Relaxed surfaces of Bi2NiO4 (P4/ncc)

Miller indices refer to the conventional cell with roughly a = 8.4 Å, c = 5.8 Å. A slab's termination, or an adsorbate's site, needn't be the most stable one. Unless it was free, the lattice is the bulk crystal's, which may come from another functional.

A (001) slab (16 Bi, 8 Ni and 32 O atoms), relaxed in r2SCAN:
56
Lattice="8.2988 0 0 0 8.2988 0 0 0 25.373" pbc="T T F"
Ni 2.075 2.075 7.333
O 1.415 0.322 7.417
O 3.827 1.415 7.417
O 0.322 2.734 7.417
O 2.734 3.827 7.417
Bi 7.818 0.703 8.2
Bi 4.63 3.446 8.2
Bi 0.703 4.63 8.2
Bi 3.446 7.818 8.2
O 7.017 4.534 9.265
O 4.534 5.431 9.265
Ni 6.224 6.224 9.294
O 7.914 7.017 9.265
O 5.431 7.914 9.265
Ni 2.075 2.075 10.117
O 2.925 0.384 10.155
O 0.384 1.225 10.155
O 3.765 2.925 10.155
O 1.225 3.765 10.155
Bi 4.917 0.632 11.172
Bi 7.531 3.517 11.172
Bi 3.517 4.917 11.172
Bi 0.632 7.531 11.172
O 5.392 4.556 12.161
O 7.892 5.392 12.161
Ni 6.224 6.224 12.226
O 4.556 7.056 12.161
O 7.056 7.892 12.161
Ni 2.075 2.075 13.147
O 1.242 0.407 13.212
O 3.743 1.242 13.212
O 0.407 2.907 13.212
O 2.907 3.743 13.212
Bi 7.667 0.768 14.201
Bi 4.781 3.382 14.201
Bi 0.768 4.781 14.201
Bi 3.382 7.667 14.201
O 7.074 4.534 15.218
O 4.534 5.374 15.218
O 7.914 7.074 15.218
O 5.374 7.914 15.218
Ni 6.224 6.224 15.256
O 2.868 0.385 16.108
O 0.385 1.282 16.108
Ni 2.075 2.075 16.079
O 3.765 2.868 16.108
O 1.282 3.765 16.108
Bi 4.852 0.481 17.173
Bi 7.596 3.669 17.173
Bi 3.669 4.852 17.173
Bi 0.481 7.596 17.173
O 5.565 4.472 17.956
O 7.977 5.565 17.956
Ni 6.224 6.224 18.04
O 4.472 6.883 17.956
O 6.883 7.977 17.956

A (112) slab (32 Bi, 16 Ni and 64 O atoms), relaxed in r2SCAN:
112
Lattice="11.7362 0 0 0 13.1465 0 0 0 28.3726" pbc="T T F"
O 10.949 12.252 7.368
Bi 0.895 0.239 7.726
O 1.696 11.421 7.712
Ni 11.71 10.687 8.086
O 10.026 10.042 8.539
Bi 8.895 11.83 8.525
O 0.778 9.238 8.949
O 6.6 13.131 9.142
Bi 2.843 10.395 9.234
O 4.082 12.184 9.516
O 0.705 0.34 9.767
Ni 5.848 11.614 9.861
O 5.053 7.044 10.019
Bi 10.897 8.62 10.116
O 7.587 10.956 10.133
Bi 6.649 8.386 10.24
Bi 7.02 1.585 10.341
O 9.912 12.494 10.322
O 7.523 6.217 10.47
O 5.135 10.024 10.58
Ni 0.002 11.966 10.557
Ni 5.813 5.476 10.715
O 1.803 11.435 10.865
Bi 2.98 0.234 10.976
O 4.104 4.827 11.071
Bi 3.078 6.648 11.115
O 11.099 10.389 11.428
O 5.285 1.382 11.53
O 6.537 3.977 11.572
O 0.622 7.929 11.696
Bi 8.599 5.214 11.938
Bi 8.766 11.584 11.949
O 7.602 0.318 12.046
O 9.967 6.947 12.182
O 6.448 8.435 12.418
Ni 5.813 12.971 12.428
Ni 11.712 6.395 12.517
O 10.975 1.868 12.646
O 4.042 12.454 12.655
Bi 4.9 3.42 12.817
O 1.728 5.784 12.77
Bi 4.861 9.95 12.819
Bi 0.833 3.175 12.908
O 4.052 7.34 12.941
Bi 0.979 9.79 12.875
O 1.694 0.872 13.079
Ni 5.852 6.823 13.221
O 6.412 11.395 13.198
Ni 11.664 0.256 13.272
O 11.048 4.816 13.323
O 7.65 6.334 13.525
O 9.902 12.88 13.6
Bi 8.932 1.669 13.763
Bi 8.92 8.164 13.77
O 5.282 5.279 14.079
O 0.57 11.85 14.081
O 6.454 2.729 14.294
O 11.166 9.304 14.292
Bi 2.804 6.339 14.61
Bi 2.817 12.991 14.602
O 4.086 1.674 14.848
O 1.835 8.275 14.772
O 0.688 3.192 15.049
Ni 0.072 7.752 15.101
Ni 5.884 1.185 15.151
O 5.324 9.76 15.174
O 10.042 7.136 15.294
O 7.685 0.668 15.432
Bi 10.903 4.833 15.465
Bi 10.757 11.364 15.498
O 10.008 2.224 15.603
Bi 6.836 4.588 15.556
Bi 6.876 11.204 15.554
O 0.761 6.14 15.726
O 7.695 8.701 15.718
Ni 0.024 1.613 15.855
Ni 5.923 8.184 15.945
O 5.288 12.719 15.954
O 1.77 1.061 16.191
O 4.134 7.69 16.327
Bi 3.137 2.794 16.435
Bi 2.97 9.571 16.424
O 11.114 0.079 16.676
O 5.199 4.031 16.801
O 6.452 6.626 16.843
O 0.638 10.766 16.945
Bi 8.658 1.36 17.257
O 7.632 3.181 17.302
Bi 8.756 7.774 17.397
O 9.933 9.72 17.507
Ni 5.923 2.532 17.658
Ni 11.735 9.189 17.816
O 6.602 11.131 17.793
O 4.213 1.791 17.903
Bi 4.716 6.423 18.032
O 1.824 8.661 18.051
Bi 5.087 12.769 18.133
O 4.149 10.198 18.239
Bi 0.839 12.535 18.256
O 6.683 0.964 18.354
Ni 5.889 9.54 18.512
O 11.032 7.668 18.605
O 7.654 8.971 18.856
Bi 8.894 10.76 19.138
O 5.136 8.023 19.23
O 10.958 11.917 19.423
Bi 2.842 9.324 19.848
O 1.711 11.112 19.834
Ni 0.026 10.468 20.287
Bi 10.842 7.769 20.647
O 10.04 9.734 20.661
O 0.787 8.903 21.005

A (102) slab (32 Bi, 16 Ni and 64 O atoms), relaxed in r2SCAN:
112
Lattice="8.2988 0 0 0 17.623 0 0 0 27.1674" pbc="T T F"
O 2.636 17.478 7.327
Bi 0.612 0.867 7.727
O 0.261 16.414 7.685
O 5.507 4.244 7.799
Ni 2.014 15.79 7.833
O 3.775 15.21 8.129
Bi 4.573 17.412 8.113
O 7.941 3.298 8.192
Ni 6.213 2.669 8.368
O 4.502 1.948 8.541
O 1.362 14.166 8.511
O 6.941 0.997 8.868
Bi 5.227 5.757 9.061
Bi 7.762 14.81 9.09
Bi 3.398 13.709 9.514
Bi 0.542 4.306 9.714
O 1.204 0.755 9.88
O 2.698 9.636 10.122
O 3.738 17.542 10.181
O 7.004 5.293 10.339
O 0.273 8.677 10.389
Ni 2.044 16.764 10.429
Bi 3.526 2.132 10.455
Bi 0.699 10.716 10.538
O 5.387 14.159 10.493
Ni 1.984 7.962 10.589
O 4.532 4.534 10.694
O 7.878 13.323 10.799
O 0.329 16.006 10.751
O 3.706 7.314 10.926
Bi 7.566 0.787 10.958
Bi 4.58 9.604 11.022
Ni 6.182 3.744 11.053
Ni 6.19 12.578 11.063
O 2.883 15.193 11.061
O 7.912 2.996 11.227
O 1.206 6.375 11.183
O 4.505 11.803 11.285
O 5.389 2.157 11.577
O 6.982 10.962 11.572
Bi 4.885 15.778 11.92
Bi 7.675 7.143 11.954
Bi 3.407 5.83 12.397
Bi 0.598 14.461 12.4
O 1.197 10.591 12.67
O 2.91 1.782 12.86
O 3.746 9.821 13.005
O 0.415 1.003 13.133
O 7.042 15.16 13.22
Ni 2.084 0.19 13.343
O 5.371 6.304 13.252
Ni 2.068 9.014 13.283
Bi 3.506 12.031 13.294
Bi 0.805 3.092 13.482
O 7.893 5.546 13.548
O 4.543 14.36 13.503
O 0.406 8.244 13.619
Bi 7.494 10.697 13.686
O 3.756 17.053 13.665
Ni 6.214 13.6 13.824
Bi 4.793 1.758 13.873
Ni 6.23 4.776 13.885
O 2.927 7.486 13.915
O 1.257 16.253 13.947
O 7.884 12.787 14.034
O 4.553 3.969 14.162
O 5.389 12.008 14.307
O 7.101 3.198 14.497
Bi 4.892 7.96 14.771
Bi 7.701 16.952 14.767
Bi 0.623 6.646 15.214
Bi 3.414 15.635 15.247
O 1.316 2.827 15.596
O 2.91 11.633 15.591
O 3.794 1.986 15.882
O 0.387 10.794 15.941
O 7.093 7.415 15.985
Ni 2.109 1.212 16.105
Bi 3.718 4.186 16.146
Ni 2.117 10.046 16.114
O 5.416 16.22 16.106
O 4.593 6.476 16.242
Bi 0.733 13.003 16.209
O 0.421 0.467 16.368
O 7.97 15.407 16.417
O 3.767 9.256 16.474
Bi 7.6 3.074 16.629
Ni 6.315 5.828 16.578
Bi 4.773 11.658 16.713
Ni 6.255 14.649 16.738
O 2.912 17.254 16.675
O 8.026 5.112 16.778
O 1.294 8.496 16.829
O 5.601 4.154 17.045
O 4.56 13.87 16.986
O 7.095 13.034 17.287
Bi 7.757 9.484 17.454
Bi 4.901 0.081 17.653
Bi 3.071 8.033 18.107
Bi 0.537 16.602 18.077
O 1.358 12.793 18.299
O 3.797 11.841 18.626
O 6.936 17.247 18.656
Ni 2.086 11.121 18.8
O 0.358 10.492 18.975
O 4.524 16.202 19.038
Bi 3.726 14.001 19.054
Ni 6.284 15.623 19.334
O 2.792 9.546 19.368
Bi 7.687 12.923 19.44
O 8.037 14.999 19.483
O 5.663 13.934 19.84

A (111) slab (24 Bi, 12 Ni and 48 O atoms), relaxed in r2SCAN:
84
Lattice="10.1962 0 0 3.4417 9.5977 0 0 0 29.0514" pbc="T T F"
O 11.07 6.859 7.505
Bi 9.144 7.581 7.479
O 10.238 9.271 8.17
Bi 2.055 5.146 8.718
Ni 11.706 8.16 8.71
O 2.205 2.406 8.911
O 8.602 6.945 9.347
O 2.858 7.025 9.252
O 4.308 0.819 9.603
Bi 10.597 1.695 9.561
Bi 6.427 0.824 9.956
O 12.214 9.382 10.016
Ni 3.621 2.52 10.071
O 10.675 5.285 10.207
O 3.069 4.257 10.506
Ni 9.946 7.002 10.625
Bi 7.042 8.56 10.625
O 1.28 0.171 10.761
O 9.253 8.693 11.123
O 5.072 2.705 11.263
Bi 3.113 8.126 11.342
Bi 5.481 4.837 11.501
O 10.807 2.549 11.574
O 7.504 4.362 11.684
O 11.236 7.121 11.992
Ni 1.937 1.297 12.106
Bi 11.587 4.599 12.063
O 6.802 6.875 12.39
O 3.301 0.091 12.486
Bi 8.592 2.584 12.783
Ni 8.211 5.695 12.767
O 12.51 9.45 12.95
O 9.555 4.473 13.201
O 2.612 2.492 13.353
Bi 4.726 2.064 13.481
Bi 10.499 8.535 13.486
O 5.053 4.263 13.553
O 4.367 8.07 13.811
O 8.858 6.916 14.02
Ni 0.191 0.124 14.226
Bi 6.504 8.052 14.167
O 7.116 2.834 14.455
O 9.706 1.828 14.596
Ni 6.435 4.539 14.826
Bi 3.563 6.209 14.885
O 11.405 7.344 15.032
O 5.7 6.191 15.24
O 1.572 0.4 15.498
Bi 1.9 2.598 15.57
Bi 9.765 5.725 15.566
O 4.013 2.171 15.698
O 7.266 0.189 15.85
O 7.754 4.811 16.101
Bi 8.229 2.078 16.268
Ni 12.053 8.565 16.284
O 3.324 4.571 16.566
O 3.265 7.386 16.661
Ni 4.688 3.366 16.945
Bi 5.235 0.063 16.988
O 9.028 7.139 17.059
O 9.318 0.3 17.368
O 6.015 2.114 17.478
Bi 4.586 9.424 17.551
Bi 6.955 6.134 17.709
O 1.554 1.958 17.788
O 11.01 5.567 17.928
O 5.346 4.492 18.29
Bi 3.025 5.7 18.426
Ni 10.317 7.258 18.427
O 3.557 0.406 18.545
O 9.588 8.975 18.844
Ni 3.004 2.143 18.98
O 8.049 4.879 19.035
Bi 10.395 3.839 19.095
O 2.318 3.844 19.449
Bi 6.224 2.968 19.49
O 11.661 7.315 19.704
O 7.209 7.236 19.799
O 4.42 2.257 20.14
Ni 8.558 6.101 20.342
Bi 8.012 9.115 20.333
O 10.026 4.989 20.881
O 9.193 7.402 21.546
Bi 11.119 6.68 21.573
